Relaxed structures from a DFT study of interstitial H near the interface of HfO2/SiO2 on Si0.75Ge0.25(001) strained to Si

They can include metastable forms and reference structures, such as a clean host or a free molecule. Learned potentials proposed many of the starting structures, and made any amorphous part.

A periodic cell (Ge44H9Hf66O260Si200, charge -1), relaxed in HSE06:
579
Lattice="10.8885 10.8885 0 -10.8885 10.8885 0 1.0626 -0.3853 38.1647" pbc="T T T"
O -2.561 8.095 0.14
Si -6.633 9.592 0.141
O 2.84 13.633 0.092
O -8.077 13.654 0.091
O -2.579 19.015 0.149
Si -1.429 9.254 0.223
Si -6.857 14.724 0.242
Si 4.03 14.743 0.247
Si -1.407 20.141 0.229
Si 1.583 1.725 0.349
Si 1.991 7.053 0.312
Si 4.062 9.379 0.302
Si 1.587 12.626 0.34
Si 2.067 18.02 0.314
Si -3.699 6.971 0.426
H -5.523 10.664 0.416
Si -3.681 17.86 0.417
Si -1.766 3.557 0.513
Si -3.413 12.659 0.513
Si 7.487 12.679 0.516
Si -1.775 14.429 0.511
Si 0.235 8.129 1.52
Ge -8.084 10.896 1.494
Si 0.25 19.009 1.514
Ge -5.358 8.172 1.575
Ge 5.583 8.169 1.645
Ge 2.816 10.935 1.56
Si -5.24 13.622 1.623
Si 5.665 13.656 1.631
Si 3.043 16.387 1.646
Ge -2.595 5.377 1.749
Si 3.053 5.487 1.651
Si -2.416 10.905 1.656
Si 8.504 10.925 1.651
Ge 0.052 2.749 1.77
Ge 0.049 13.629 1.775
Ge -2.594 16.258 1.75
Si -6.643 12.218 2.912
Si 4.285 12.252 2.948
Ge 1.539 4.198 3.011
Si -1.088 6.773 2.97
Si -9.388 9.528 2.96
Si 1.506 9.514 2.983
Ge -3.919 9.559 2.951
Ge 7.009 9.603 2.984
Ge 1.537 15.092 2.999
Si -1.081 17.662 2.957
Si -3.985 4.086 3.15
Si -6.549 6.785 3.091
Si 4.323 6.789 3.114
Si -4.002 14.961 3.13
Si -1.13 1.284 3.182
Si -1.142 12.154 3.17
Ge -2.505 8.148 4.344
Si -7.987 8.188 4.342
Ge -2.49 19.028 4.349
Si -2.554 2.703 4.43
Si 0.186 5.495 4.446
Si 2.901 8.189 4.374
Si -5.301 10.91 4.351
Si 5.599 10.921 4.384
Ge -7.961 13.599 4.351
Si -2.561 13.587 4.418
Ge 2.917 13.615 4.359
Si 0.182 16.382 4.441
Si -5.256 5.466 4.52
Si -10.639 10.829 4.474
Si 0.242 10.832 4.478
Si -5.253 16.345 4.519
Si -3.937 12.235 5.731
Si 1.56 17.738 5.736
Si 1.574 1.357 5.802
Si -1.17 4.084 5.784
Si 4.24 4.089 5.78
Si -3.858 6.817 5.824
Si 1.553 6.843 5.755
Si 7.029 6.817 5.821
Si -6.621 9.534 5.752
Si -1.163 9.501 5.769
Si 4.271 9.538 5.771
Si 1.575 12.245 5.803
Si 6.964 12.247 5.755
Si -1.175 14.969 5.774
Si 4.247 14.982 5.783
Si -1.158 20.397 5.771
Ge -2.551 10.88 7.123
Ge 8.343 10.877 7.134
Ge -5.288 13.591 7.135
Ge 5.598 13.596 7.146
Si 0.197 2.721 7.159
Si -2.495 5.461 7.175
Ge 2.893 5.468 7.158
Ge 0.169 8.139 7.171
Si -5.247 8.187 7.156
Si 5.646 8.183 7.164
Si -7.935 10.916 7.159
Si 2.951 10.921 7.168
Si 0.193 13.611 7.156
Si -2.495 16.346 7.171
Ge 2.889 16.361 7.152
Ge 0.174 19.024 7.164
Si -1.165 1.358 8.518
Ge -3.906 4.11 8.543
Si 1.528 4.095 8.545
Si -6.583 6.808 8.53
Si 4.305 6.806 8.536
Ge -9.333 9.559 8.538
Ge 1.554 9.559 8.543
Si -1.169 12.245 8.512
Ge -3.908 14.995 8.536
Si 1.527 14.986 8.54
Si -1.177 6.787 8.596
Si -3.896 9.526 8.551
Si 6.994 9.526 8.558
Si -6.609 12.246 8.577
Si 4.279 12.248 8.585
Si -1.176 17.676 8.59
Si 2.934 2.782 9.893
Si 0.195 5.437 9.949
Si -5.276 5.462 9.94
Si 5.615 5.459 9.94
Ge -7.935 8.163 9.947
Si -2.543 8.176 9.935
Si 8.349 8.173 9.935
Si -5.211 10.906 9.928
Si 0.129 10.885 9.905
Si 5.677 10.905 9.933
Si 11.021 10.882 9.905
Ge -2.541 13.575 9.943
Ge 8.347 13.574 9.947
Si 2.931 13.674 9.894
Si 0.195 16.326 9.946
Ge 2.953 8.163 9.951
Si 1.539 1.386 11.122
Si 1.537 12.276 11.121
Si -1.198 4.102 11.279
Si 4.293 4.104 11.349
Si -3.92 6.823 11.273
Si 1.55 6.797 11.324
Si 6.97 6.821 11.273
Si -6.526 9.548 11.279
Si -1.209 9.536 11.343
Si 4.362 9.547 11.283
Si 9.681 9.536 11.344
Si -1.198 14.991 11.276
Si 4.292 14.994 11.349
Si 1.55 17.686 11.321
Si -3.9 12.22 11.391
Si 6.989 12.221 11.394
Ge 0.16 2.647 12.539
Ge -7.944 10.983 12.497
Ge 2.942 10.984 12.497
Ge 0.158 13.537 12.539
Ge -2.573 5.468 12.679
Si 2.966 5.526 12.7
Ge -5.214 8.181 12.744
Si 0.192 8.173 12.673
Ge 5.675 8.179 12.744
Ge -2.572 16.355 12.679
Si 2.965 16.416 12.7
Si 0.193 19.06 12.673
Si -2.564 10.855 12.795
Si 8.326 10.853 12.795
Si -5.242 13.612 12.754
Si 5.645 13.613 12.754
Ge 1.553 4.066 13.878
Si -9.258 9.584 13.866
Si 1.629 9.584 13.866
Ge 1.552 14.955 13.878
Si -1.164 6.841 14.063
Si -6.616 12.212 14.062
Si -1.132 12.196 14.058
Si 4.271 12.213 14.062
Si 9.757 12.195 14.058
Si -3.919 14.985 14.146
Si 6.969 14.985 14.146
Si -1.163 17.729 14.063
Si 4.225 6.906 14.182
Si 4.225 17.795 14.182
Ge -3.864 9.511 14.343
Ge 7.025 9.511 14.343
Si 2.626 2.491 15.225
Si 0.005 5.201 15.214
Si 2.626 13.38 15.225
Si 0.006 16.089 15.215
Si 0.538 0.168 15.29
Si -2.196 2.96 15.306
Si -7.642 8.766 15.34
Si 3.246 8.766 15.339
Si 0.537 11.057 15.29
Si -2.196 13.849 15.306
Si -5.054 5.751 15.443
Si 5.835 5.75 15.444
Si -5.845 10.414 15.381
Si 5.043 10.414 15.379
Si -2.646 7.819 15.624
Si 8.243 7.818 15.624
O 1.552 1.37 15.731
O 1.551 12.26 15.731
O -1.095 4.094 15.778
O -1.095 14.982 15.779
O -3.832 6.737 15.89
O 7.057 6.736 15.89
H 0.762 5.809 16.328
H 0.762 16.697 16.329
O 3.053 3.283 16.576
O -2.735 13.086 16.65
O 8.153 13.086 16.649
O 3.053 14.172 16.576
O 0.298 10.242 16.699
O 0.299 21.13 16.699
O 2.472 8.65 16.816
H -5.607 10.841 16.79
H 5.281 10.84 16.789
O 2.473 19.538 16.817
O 5.123 5.385 16.866
O 5.123 16.275 16.866
O -1.994 8.059 17.12
O -1.993 18.948 17.119
Si 1.274 9.362 17.669
Si 1.274 20.25 17.669
Si 2.584 3.373 18.117
Si 2.584 14.262 18.116
O -4.422 14.42 18.072
O 6.466 14.421 18.072
O 1.066 3.977 18.234
O -0.849 5.91 18.173
Si -3.031 13.598 18.152
Si 7.857 13.598 18.152
O 1.066 14.865 18.233
O -0.849 16.798 18.172
Si 5.31 4.639 18.274
Si 5.31 15.528 18.274
Si -1.099 7.497 18.358
O 0.33 8.25 18.368
Si -1.099 18.385 18.357
O 0.33 19.138 18.368
O -1.667 3.469 18.633
O -1.667 14.357 18.633
O 3.821 4.209 18.782
Si -0.389 4.483 18.805
O -8.932 10.261 18.829
O 1.957 10.262 18.829
O -8.225 12.79 18.751
O 2.664 12.79 18.75
O 3.82 15.098 18.782
Si -0.389 15.371 18.805
O -3.415 12.375 19.112
O 7.473 12.376 19.113
O -4.952 5.565 19.449
O 5.937 5.565 19.448
Si -8.836 11.637 19.68
Si 2.053 11.637 19.679
O -1.869 7.747 19.792
O -1.87 18.636 19.791
O 0.548 12.14 20.05
O 0.548 1.251 20.05
O -4.231 10.072 20.135
O 6.657 10.073 20.135
O -0.178 4.707 20.379
Si -3.364 11.431 20.407
Si 7.524 11.432 20.408
O -0.178 15.595 20.379
O -1.774 11.136 20.62
O 9.113 11.135 20.62
Si -4.515 5.185 20.963
O -7.976 11.46 21.029
O 2.914 11.461 21.028
Si -4.515 16.074 20.962
Si -0.509 1.022 21.222
O -3.075 4.53 21.246
Si -0.508 11.91 21.222
O -3.075 15.419 21.246
Si -1.696 7.982 21.388
Si -1.695 18.871 21.387
Hf -4.898 8.792 21.458
Hf 5.991 8.793 21.458
O -5.621 15.052 21.597
O 5.267 15.051 21.598
O -4.52 6.656 21.664
O 6.369 6.657 21.663
O 3.238 5.762 21.833
O -0.538 8.94 21.784
O -3.833 12.1 21.791
O 7.055 12.1 21.792
O 3.238 16.65 21.834
O -0.536 19.828 21.781
Hf -1.186 4.456 21.989
O -6.742 8.228 22.039
O 4.146 8.228 22.038
Hf -1.185 15.345 21.989
O -0.864 2.406 22.062
O -0.863 13.295 22.062
O -1.58 6.568 22.23
O -3.044 8.553 22.201
O 7.846 8.553 22.2
O -1.579 17.457 22.229
O 2.845 3.148 22.333
O 1.552 7.707 22.315
O 2.846 14.037 22.334
O 1.552 18.595 22.316
Si 3.877 4.372 22.357
Si 3.878 15.26 22.358
O 0.147 0.274 22.502
Si 3.011 7.192 22.534
O 0.149 11.163 22.501
Si 3.011 18.08 22.536
O -5.479 10.255 22.738
O 5.409 10.256 22.739
Hf -7.76 11.924 22.937
Hf 3.129 11.924 22.937
O 0.38 4.802 23.311
Hf 0.694 9.236 23.297
O 0.381 15.69 23.312
Hf 0.694 20.124 23.297
O -8.298 9.958 23.447
O 2.591 9.959 23.447
Hf -3.318 6.632 23.488
Hf -3.317 17.522 23.487
Hf -4.316 11.736 23.684
Hf 6.573 11.736 23.684
O -6.004 12.824 23.733
O 4.884 12.823 23.735
O 1.578 1.819 23.882
O 1.58 12.707 23.883
O 3.832 4.603 24.01
O -4.426 5.008 23.987
O 3.833 15.491 24.012
O -4.425 15.898 23.985
Hf -0.458 1.542 24.117
O -2.042 4.863 24.109
Hf -0.457 12.431 24.117
O -2.041 15.752 24.108
O 3.345 7.214 24.206
O -5.014 7.607 24.208
O 5.874 7.608 24.206
O -2.488 12.87 24.163
O 8.399 12.87 24.164
O 3.345 18.102 24.207
Hf 1.836 3.829 24.339
Hf -6.449 9.195 24.291
Hf 4.44 9.195 24.291
Hf 1.836 14.718 24.34
O 0.568 7.828 24.825
O 0.568 18.717 24.825
Hf -0.47 6.032 24.892
O -2.167 7.438 24.944
O -0.252 10.61 24.898
O 10.636 10.61 24.899
Hf -0.47 16.921 24.891
O -2.166 18.327 24.943
O -4.672 10.155 25.055
O 6.216 10.155 25.055
Hf 5.036 5.917 25.152
O -7.181 11.219 25.228
O 3.709 11.217 25.23
Hf -3.398 14.495 25.175
Hf 7.491 14.495 25.178
Hf 5.036 16.805 25.154
O 0.111 3.063 25.422
O 0.113 13.951 25.423
O 1.371 5.483 25.615
O 1.371 16.373 25.616
O -4.32 12.566 25.685
O 6.568 12.565 25.687
Hf -6.357 13.074 25.869
Hf 4.532 13.073 25.87
O 2.709 3.005 26.052
O 2.71 13.894 26.054
O -5.31 14.895 26.089
O 5.578 14.894 26.093
Hf 2.152 7.314 26.174
O -7.184 8.774 26.189
O 3.705 8.772 26.188
Hf 2.151 18.204 26.175
O -4.194 6.265 26.489
O 6.693 6.268 26.488
O 3.75 6.024 26.669
O -2.283 9.765 26.683
O 8.605 9.765 26.682
O 3.749 16.914 26.67
O -1.104 5.996 26.767
O -1.104 16.887 26.767
Hf -2.59 7.578 26.945
Hf 8.299 7.578 26.945
Hf -4.067 10.643 26.917
Hf 6.821 10.642 26.918
O 1.454 0.77 27.017
O 1.279 9.117 27.035
Hf -0.363 10.424 26.954
Hf 10.523 10.425 26.956
O 1.456 11.657 27.017
O 1.278 20.008 27.036
O -2.907 3.751 27.071
Hf -7.873 10.468 27.077
Hf 3.017 10.466 27.076
O -2.906 14.643 27.067
O -0.962 1.453 27.205
O -0.96 12.341 27.204
Hf 0.935 2.708 27.326
Hf 0.938 13.596 27.328
O -6.198 11.783 27.506
O 4.691 11.782 27.508
O -4.387 8.822 27.72
O 6.501 8.822 27.724
Hf -4.38 4.915 28.061
Hf -4.379 15.807 28.058
O 1.942 6.898 28.228
O -0.916 7.932 28.182
O 1.942 17.791 28.229
O -0.916 18.822 28.182
O -3.629 12.03 28.339
O 7.259 12.026 28.342
O -0.505 3.912 28.36
O -0.503 14.802 28.356
O 2.241 3.781 28.48
Hf -2.016 13.387 28.538
Hf 8.871 13.384 28.544
O 2.242 14.676 28.481
O -5.979 14.569 28.627
O 4.908 14.566 28.631
Hf 3.379 5.464 28.656
O -2.866 6.172 28.704
Hf 3.377 16.359 28.66
O -2.865 17.063 28.703
Hf -0.934 5.854 28.912
Hf -0.932 16.745 28.912
O -5.67 6.396 29.004
O 5.217 6.395 29.006
O -8.119 9.719 29.037
O 2.772 9.715 29.037
O -0.265 10.325 29.03
O 10.619 10.327 29.032
Hf 0.831 8.505 29.141
Hf 0.829 19.398 29.143
Hf -5.292 12.771 29.366
Hf 5.596 12.769 29.368
O 0.918 1.866 29.514
O 0.929 12.756 29.512
Hf -5.121 8.333 29.553
Hf 5.769 8.332 29.556
O -3.588 14.355 29.567
O 7.298 14.352 29.571
O -5.479 10.49 29.808
O 5.407 10.483 29.812
O -7.159 12.398 30.051
O 3.731 12.395 30.058
O 0.177 6.93 30.27
O 0.179 17.822 30.27
Hf 2.353 2.967 30.366
O -1.612 12.763 30.421
O 9.267 12.757 30.429
Hf 2.36 13.862 30.366
O 2.894 5.099 30.536
O -3.509 8.204 30.531
O 7.381 8.211 30.535
O 2.901 15.991 30.54
Hf -7.273 10.37 30.686
Hf 3.612 10.365 30.687
Hf 0.009 11.372 30.741
Hf 10.892 11.371 30.747
O -1.347 4.648 30.911
O -1.339 15.544 30.902
O 0.902 9.351 31.045
O 0.895 20.245 31.047
O -6.472 8.486 31.051
O 4.414 8.48 31.057
O -5.038 13.391 31.401
O 5.853 13.383 31.406
Hf -2.955 14.131 31.56
Hf 7.928 14.126 31.566
O 1.944 0.849 31.754
O 1.06 3.682 31.821
O 1.948 11.729 31.757
O 1.067 14.574 31.819
Si -0.309 4.49 32.128
Si -3.173 8.399 32.097
Si 7.721 8.402 32.101
Si -0.3 15.386 32.119
O 3.507 3.382 32.222
O -3.819 4.918 32.244
O 3.511 14.272 32.225
O -3.812 15.811 32.241
Hf 0.274 7.862 32.313
Hf 0.282 18.752 32.316
O 2.399 7.207 32.422
O -1.714 7.837 32.35
O -1.008 10.979 32.423
O 9.881 10.986 32.44
O 2.406 18.101 32.417
O -1.709 18.729 32.354
O -3.418 9.944 32.467
O 7.473 9.946 32.478
Hf 2.514 5.181 32.623
Hf 2.526 16.077 32.634
Si -6.06 13.484 32.674
Si 4.83 13.483 32.678
O 0.353 5.805 32.774
O -7.681 9.838 32.845
O -3.074 12.583 32.766
O 7.811 12.586 32.789
O 0.361 16.697 32.773
O -4.378 7.584 32.913
O 6.514 7.586 32.915
O 3.213 9.834 32.858
O -6.638 11.998 33.019
O 4.251 11.999 33.03
O 4.737 5.95 33.102
Hf 4.056 7.946 33.131
Hf -6.825 7.957 33.133
Si -2.476 11.128 33.075
Si 8.412 11.131 33.09
Si -8.148 11.36 33.146
Si 2.743 11.357 33.15
O 4.733 16.841 33.105
O -1.122 3.576 33.227
O -1.118 14.476 33.217
Si -4.507 5.935 33.257
Si 6.385 5.937 33.254
O -5.462 14.186 34.014
O 5.426 14.192 34.016
O 0.288 8.709 34.101
O 0.297 19.597 34.104
O 1.915 0.775 34.458
O 1.916 11.665 34.46
O 2.447 5.196 34.578
O 2.457 16.102 34.589
O -3.7 5.833 34.665
O -2.619 10.95 34.691
O 8.26 10.945 34.709
O -3.696 16.727 34.663
Si -0.906 3.418 34.894
Si -0.906 14.316 34.882
O 3.42 7.6 34.98
O 3.414 18.516 34.966
O 0.62 2.871 35.225
O 0.619 13.763 35.221
O -1.257 4.894 35.423
O -1.629 7.444 35.406
O -2.109 13.391 35.377
O 8.793 13.372 35.417
O -1.252 15.791 35.424
O -1.623 18.34 35.408
O 3.486 2.507 35.483
Si -0.14 8.123 35.536
O 3.481 13.408 35.484
Si -5.779 13.656 35.544
Si 5.106 13.666 35.545
Si -0.128 19.013 35.542
Si 1.952 1.937 35.602
Si -2.403 6.042 35.635
Si 2.442 6.44 35.606
Si 1.949 12.833 35.596
Si -2.397 16.938 35.628
Si 2.459 17.352 35.618
Si -3.073 12.119 35.708
Si 7.802 12.116 35.724
O -4.683 12.441 35.66
O 6.192 12.44 35.658
O 0.936 6.967 35.869
O 0.943 17.857 35.882
O -0.081 9.183 36.79
H -5.418 9.327 36.822
O -5.457 14.643 36.8
O 5.433 14.646 36.802
O -0.078 20.075 36.794
O 1.86 12.133 37.047
O 1.849 1.246 37.053
O 2.836 5.866 37.074
O -3.011 5.951 37.128
O 2.899 16.817 37.078
O -3.018 16.862 37.121
O -2.7 11.679 37.194
O 8.106 11.657 37.228
H 5.772 9.568 37.258
H -0.225 3.599 37.35
H -0.224 14.481 37.354
O 4.011 7.899 37.992
O -6.815 7.983 38.129
